Relaxed structures: CuSn with Zn on 3 of 10 Cu sites and Bi on 2 of 10 Sn sites

The cell and atoms relaxed within their starting symmetry. The learned potential PET-MAD chose the sites of any additives.

The crystal (Bi2Cu7Sn8Zn3), relaxed in r2SCAN:
20
Lattice="6.6262 0.0054 -0.0882 0.0062 7.4294 -0.0086 -0.1731 -3.7245 8.1816" pbc="T T T"
Cu 0.003 -0.008 0.034
Cu 3.294 3.766 0.032
Sn 0.923 4.936 0.69
Sn 4.39 6.164 0.746
Cu 5.302 3.754 1.573
Zn 1.917 -0.04 1.684
Sn 6.113 1.264 2.258
Sn 3.063 2.493 2.419
Cu 3.93 -0.031 3.171
Zn 0.596 3.702 3.246
Sn 4.765 4.921 3.988
Sn 1.708 -1.27 4.161
Zn 5.909 -0.037 4.749
Cu 2.524 3.691 4.815
Bi 3.456 1.26 5.696
Sn 0.236 2.494 5.813
Cu 1.104 0.001 6.522
Cu 4.571 3.757 6.452
Bi 2.171 -2.446 7.285
Sn 5.474 -1.262 7.38
